Relaxed surfaces of CoGe2 (I4/mcm)

Miller indices refer to the conventional cell with roughly a = 5.8 Å, c = 5.0 Å. A slab's termination, or an adsorbate's site, needn't be the most stable one. Unless it was free, the lattice is the bulk crystal's, which may come from another functional.

A (110) slab (12 Co and 24 Ge atoms, net moment 2.8 μB), relaxed in r2SCAN:
36
Lattice="5.0401 0 0 0 8.0775 0 0 0 26.1363" pbc="T T F"
Ge 2.52 3.679 6.905
Ge 0 4.398 6.905
Ge 2.52 1.554 8.035
Ge 0 6.523 8.035
Co 1.26 4.039 9.087
Co 3.78 4.039 9.087
Co 1.26 0 9.196
Co 3.78 0 9.196
Ge 0 1.977 9.488
Ge 2.52 6.101 9.488
Ge 2.52 0.762 11.112
Ge 2.52 3.303 11.064
Ge 0 4.775 11.064
Ge 0 7.315 11.112
Ge 0 2.03 12.242
Ge 2.52 6.048 12.242
Co 1.26 0 13.068
Co 3.78 0 13.068
Co 1.26 4.039 13.068
Co 3.78 4.039 13.068
Ge 2.52 2.03 13.895
Ge 0 6.048 13.895
Ge 0 0.762 15.024
Ge 2.52 7.315 15.024
Ge 0 3.303 15.073
Ge 2.52 4.775 15.073
Ge 2.52 1.977 16.648
Ge 0 6.101 16.648
Co 1.26 0 16.94
Co 3.78 0 16.94
Co 1.26 4.039 17.049
Co 3.78 4.039 17.049
Ge 0 1.554 18.102
Ge 2.52 6.523 18.102
Ge 0 3.679 19.231
Ge 2.52 4.398 19.231

A (110) slab (12 Co and 24 Ge atoms), relaxed in r2SCAN with the first 12 atoms held:
36
Lattice="5.0401 0 0 0 8.0775 0 0 0 24.8486" pbc="T T F"
Ge 0 2.019 11.049
Ge 2.52 6.058 11.049
Co 1.26 0 11.78
Co 3.78 0 11.78
Co 1.26 4.039 11.78
Co 3.78 4.039 11.78
Ge 2.52 2.019 12.512
Ge 0 6.058 12.512
Ge 0 0.732 13.8
Ge 0 3.307 13.8
Ge 2.52 4.77 13.8
Ge 2.52 7.346 13.8
Ge 2.52 2.019 6.995
Ge 0 6.058 6.995
Co 1.26 0 7.869
Co 3.78 0 7.869
Co 1.26 4.039 7.869
Co 3.78 4.039 7.869
Ge 0 2.019 8.332
Ge 2.52 6.058 8.332
Ge 2.52 0.746 9.805
Ge 2.52 3.293 9.805
Ge 0 4.784 9.805
Ge 0 7.332 9.805
Ge 2.52 2.019 15.192
Ge 0 6.058 15.192
Co 1.26 0 15.762
Co 3.78 0 15.762
Co 1.26 4.039 15.762
Co 3.78 4.039 15.762
Ge 0 2.019 16.621
Ge 2.52 6.058 16.621
Ge 2.52 0.618 17.905
Ge 2.52 3.421 17.905
Ge 0 4.656 17.905
Ge 0 7.46 17.905

A (101) slab (12 Co and 24 Ge atoms), relaxed in r2SCAN:
36
Lattice="5.7117 0 0 0 7.6175 0 0 0 24.1525" pbc="T T F"
Ge 4.462 1.106 7.093
Ge 1.606 4.915 7.093
Co 2.899 2.884 7.438
Co 0.043 6.693 7.438
Ge 1.756 0.723 7.517
Ge 4.611 4.532 7.517
Ge 0.862 3.032 8.787
Ge 3.717 6.841 8.787
Co 5.698 0.803 9.308
Co 2.842 4.611 9.308
Ge 3.768 2.342 9.592
Ge 0.912 6.15 9.592
Ge 1.954 0.981 10.774
Ge 4.81 4.79 10.774
Co 0.003 2.516 11.123
Co 2.859 6.324 11.123
Ge 4.79 0.199 11.469
Ge 1.934 4.008 11.469
Ge 3.777 2.662 12.684
Ge 0.922 6.471 12.684
Co 2.853 0.345 13.029
Co 5.709 4.154 13.029
Ge 0.902 1.879 13.378
Ge 3.758 5.688 13.378
Ge 4.799 0.519 14.56
Ge 1.944 4.328 14.56
Co 2.869 2.058 14.844
Co 0.014 5.867 14.844
Ge 4.85 3.638 15.366
Ge 1.994 7.446 15.366
Ge 1.1 2.138 16.636
Ge 3.956 5.946 16.636
Co 2.813 3.786 16.714
Co 5.668 7.595 16.714
Ge 4.106 1.755 17.06
Ge 1.25 5.563 17.06

A (100) slab (8 Co and 16 Ge atoms), relaxed in r2SCAN:
24
Lattice="5.0401 0 0 0 5.7117 0 0 0 24.4086" pbc="T T F"
Ge 2.52 1.627 7.058
Ge 0 4.085 7.058
Co 1.26 0 8.13
Co 3.78 0 8.13
Ge 0 1.958 8.599
Ge 2.52 3.754 8.599
Ge 2.52 0.962 9.922
Ge 0 4.75 9.922
Co 1.26 2.856 10.767
Co 3.78 2.856 10.767
Ge 0 0.932 11.656
Ge 2.52 4.78 11.656
Ge 2.52 1.924 12.752
Ge 0 3.788 12.752
Co 1.26 0 13.642
Co 3.78 0 13.642
Ge 0 1.894 14.487
Ge 2.52 3.818 14.487
Ge 2.52 0.898 15.81
Ge 0 4.813 15.81
Co 1.26 2.856 16.278
Co 3.78 2.856 16.278
Ge 0 1.229 17.351
Ge 2.52 4.483 17.351

A (312) slab (28 Co and 56 Ge atoms), relaxed in r2SCAN:
84
Lattice="9.521 0 0 -4.1848 11.7637 0 0 0 24.2965" pbc="T T F"
Co -2.63 10.873 7.28
Co 2.13 10.873 7.28
Ge -0.224 11.137 7.39
Ge 4.536 11.137 7.39
Ge 1.967 1.373 7.544
Ge 6.727 1.373 7.544
Ge 0.507 6.899 7.842
Ge 5.267 6.899 7.842
Ge -1.673 8.762 7.937
Ge 3.087 8.762 7.937
Co 2.806 3.274 8.626
Co 7.567 3.274 8.626
Co 0.71 9.202 8.551
Co 5.471 9.202 8.551
Ge -1.964 5.647 8.837
Ge 2.796 5.647 8.837
Ge 0.419 3.611 8.851
Ge 5.179 3.611 8.851
Ge 3.936 1.234 9.329
Ge 8.697 1.234 9.329
Ge -2.782 11.037 9.59
Ge 1.979 11.037 9.59
Co -0.704 7.553 9.901
Co 4.056 7.553 9.901
Co 1.493 1.661 10.063
Co 6.253 1.661 10.063
Ge 1.692 7.978 10.392
Ge 6.453 7.978 10.392
Ge -0.614 10.002 10.404
Ge 4.146 10.002 10.404
Ge 0.373 5.471 10.724
Ge 5.133 5.471 10.724
Ge 2.74 3.564 10.988
Ge 7.5 3.564 10.988
Co 0.073 0.142 11.441
Co 4.833 0.142 11.441
Co -2.013 5.97 11.377
Co 2.748 5.97 11.377
Ge 0.154 2.601 11.908
Ge 4.914 2.601 11.908
Ge 2.504 0.639 11.995
Ge 7.265 0.639 11.995
Ge -3.08 9.783 12.301
Ge 1.68 9.783 12.301
Ge -0.73 7.821 12.389
Ge 4.031 7.821 12.389
Co 1.437 4.453 12.919
Co 6.198 4.453 12.919
Co -0.649 10.28 12.856
Co 4.112 10.28 12.856
Ge 1.445 6.858 13.309
Ge 6.205 6.858 13.309
Ge -0.949 4.951 13.572
Ge 3.812 4.951 13.572
Ge 0.039 0.42 13.892
Ge 4.799 0.42 13.892
Ge 2.492 2.444 13.904
Ge 7.253 2.444 13.904
Co -2.069 8.761 14.233
Co 2.692 8.761 14.233
Co 0.129 2.869 14.395
Co 4.889 2.869 14.395
Ge -1.979 11.149 14.706
Ge 2.782 11.149 14.706
Ge 0.249 9.188 14.968
Ge 5.009 9.188 14.968
Ge -0.995 6.811 15.445
Ge 3.766 6.811 15.445
Ge 1.388 4.775 15.459
Ge 6.149 4.775 15.459
Co 3.475 1.221 15.746
Co 8.235 1.221 15.746
Co 1.378 7.148 15.67
Co 6.139 7.148 15.67
Ge 1.097 1.66 16.359
Ge 5.858 1.66 16.359
Ge -1.083 3.523 16.455
Ge 3.678 3.523 16.455
Ge -2.543 9.05 16.752
Ge 2.218 9.05 16.752
Ge 0.224 11.049 16.906
Ge 4.985 11.049 16.906
Co -2.13 11.312 17.016
Co 2.63 11.312 17.016
